Relaxed structures from a DFT study of the Σ13 (320)[001] symmetric tilt grain boundary in bcc Mo

They can include metastable forms and reference structures, such as a clean host or a free molecule. Learned potentials proposed many of the starting structures, and made any amorphous part.

One form of the boundary (Mo60), relaxed in r2SCAN:
60
Lattice="3.1508 0 0 0 11.3603 0 0 0 26.606" pbc="T T T"
Mo 0.314 10.05 0.261
Mo 1.889 0.879 0.717
Mo 0.283 3.05 1.177
Mo 1.829 5.203 1.571
Mo 0.274 7.436 1.963
Mo 1.939 9.619 2.449
Mo 0.374 0.462 2.864
Mo 1.815 2.624 3.468
Mo 0.176 4.736 3.784
Mo 1.772 7 4.012
Mo 0.525 9.245 4.727
Mo 2.15 0.042 4.967
Mo 0 2.331 6.048
Mo 1.575 4.541 6.048
Mo 0 6.756 6.048
Mo 1.001 0.042 7.128
Mo 2.626 9.245 7.369
Mo 1.379 7 8.083
Mo 2.975 4.736 8.312
Mo 1.335 2.624 8.628
Mo 2.776 0.462 9.232
Mo 1.212 9.619 9.647
Mo 2.876 7.436 10.133
Mo 1.322 5.203 10.524
Mo 2.867 3.05 10.918
Mo 1.261 0.879 11.378
Mo 2.837 10.05 11.834
Mo 1.288 7.875 12.285
Mo 2.878 5.68 12.699
Mo 1.288 3.485 13.114
Mo 2.837 1.31 13.564
Mo 1.261 10.481 14.02
Mo 2.867 8.31 14.48
Mo 1.322 6.157 14.874
Mo 2.876 3.924 15.266
Mo 1.212 1.741 15.752
Mo 2.776 10.898 16.167
Mo 1.335 8.737 16.771
Mo 2.975 6.624 17.087
Mo 1.379 4.36 17.315
Mo 2.626 2.115 18.03
Mo 1.001 11.319 18.27
Mo 0 4.605 19.351
Mo 1.575 6.819 19.351
Mo 0 9.03 19.351
Mo 2.15 11.319 20.431
Mo 0.525 2.115 20.672
Mo 1.772 4.36 21.386
Mo 0.176 6.624 21.615
Mo 1.815 8.737 21.931
Mo 0.374 10.898 22.534
Mo 1.939 1.741 22.95
Mo 0.274 3.924 23.436
Mo 1.829 6.157 23.827
Mo 0.283 8.31 24.221
Mo 1.889 10.481 24.681
Mo 0.314 1.31 25.137
Mo 1.863 3.485 25.588
Mo 0.272 5.68 26.002
Mo 1.863 7.875 26.417

One form of the boundary (Mo58), relaxed in r2SCAN:
{"group": "P2_1", "cell": {"a": 3.151, "b": 25.796, "c": 11.36, "beta": 90.0}, "sites": [["Mo", "2a", 0.0012, 0.2164, 0.0946], ["Mo", "2a", 0.0024, 0.8052, 0.7175], ["Mo", "2a", 0.0094, 0.2026, 0.486], ["Mo", "2a", 0.0128, 0.9123, 0.5672], ["Mo", "2a", 0.0132, 0.1238, 0.2653], ["Mo", "2a", 0.0152, 0.0493, 0.0319], ["Mo", "2a", 0.0153, 0.8835, 0.9454], ["Mo", "2a", 0.0155, 0.9816, 0.7919], ["Mo", "2a", 0.016, 0.1416, 0.8718], ["Mo", "2a", 0.0185, 0.019, 0.4145], ["Mo", "2a", 0.02, 0.9519, 0.1856], ["Mo", "2a", 0.0269, 0.7942, 0.1154], ["Mo", "2a", 0.0278, 0.0853, 0.6378], ["Mo", "2a", 0.035, 0.8507, 0.3416], ["Mo", "2a", 0.3968, 0.2655, 0.6742], ["Mo", "2a", 0.4444, 0.6689, 0.3282], ["Mo", "2a", 0.4744, 0.3713, 0.8529], ["Mo", "2a", 0.4811, 0.5635, 0.1673], ["Mo", "2a", 0.4816, 0.6079, 0.5507], ["Mo", "2a", 0.482, 0.433, 0.6208], ["Mo", "2a", 0.4827, 0.4998, 0.3975], ["Mo", "2a", 0.4833, 0.4664, 0.0121], ["Mo", "2a", 0.4834, 0.5357, 0.7735], ["Mo", "2a", 0.4863, 0.3951, 0.2483], ["Mo", "2a", 0.4904, 0.6325, 0.9268], ["Mo", "2a", 0.4915, 0.3001, 0.0875], ["Mo", "2a", 0.4951, 0.7139, 0.7083], ["Mo", "2a", 0.4968, 0.2181, 0.8922], ["Mo", "2a", 0.4976, 0.8192, 0.5294]]}

The cleaved cell (Mo60), relaxed in r2SCAN:
60
Lattice="3.1508 0 0 0 11.3603 0 0 0 39.606" pbc="T T F"
Mo 2.87 6.397 7.002
Mo 1.296 4.425 7.332
Mo 2.868 2.205 7.808
Mo 1.293 0.041 8.193
Mo 2.869 9.23 8.585
Mo 1.296 7.022 8.956
Mo 2.872 4.799 9.475
Mo 1.297 2.623 9.87
Mo 2.866 0.423 10.316
Mo 1.295 9.616 10.708
Mo 2.875 7.425 11.177
Mo 1.299 5.262 11.627
Mo 2.867 3.056 12.07
Mo 1.292 0.874 12.5
Mo 2.866 10.049 12.936
Mo 1.298 7.902 13.357
Mo 2.886 5.704 13.809
Mo 1.3 3.508 14.231
Mo 2.857 1.31 14.692
Mo 1.281 10.487 15.133
Mo 2.884 8.325 15.587
Mo 1.33 6.18 15.962
Mo 2.892 3.935 16.377
Mo 1.226 1.753 16.867
Mo 2.791 10.909 17.296
Mo 1.347 8.742 17.869
Mo 2.984 6.64 18.193
Mo 1.395 4.384 18.413
Mo 2.639 2.137 19.162
Mo 1.019 11.335 19.388
Mo 0.007 9.042 20.436
Mo 0.029 4.62 20.461
Mo 1.591 6.834 20.452
Mo 2.168 11.331 21.55
Mo 0.541 2.123 21.787
Mo 1.791 4.378 22.49
Mo 0.197 6.644 22.724
Mo 1.83 8.75 23.03
Mo 0.392 10.921 23.657
Mo 1.958 1.766 24.058
Mo 0.297 3.947 24.547
Mo 1.855 6.179 24.934
Mo 0.304 8.332 25.326
Mo 1.906 10.496 25.785
Mo 0.323 1.341 26.255
Mo 1.889 3.512 26.704
Mo 0.304 5.713 27.118
Mo 1.887 7.886 27.533
Mo 0.319 10.066 27.966
Mo 1.898 0.877 28.43
Mo 0.315 3.074 28.905
Mo 1.886 5.249 29.305
Mo 0.313 7.448 29.737
Mo 1.892 9.618 30.134
Mo 0.318 0.481 30.639
Mo 1.89 2.676 31.032
Mo 0.314 4.87 31.409
Mo 1.888 7.028 31.813
Mo 0.316 9.249 32.27
Mo 1.893 11.225 32.604
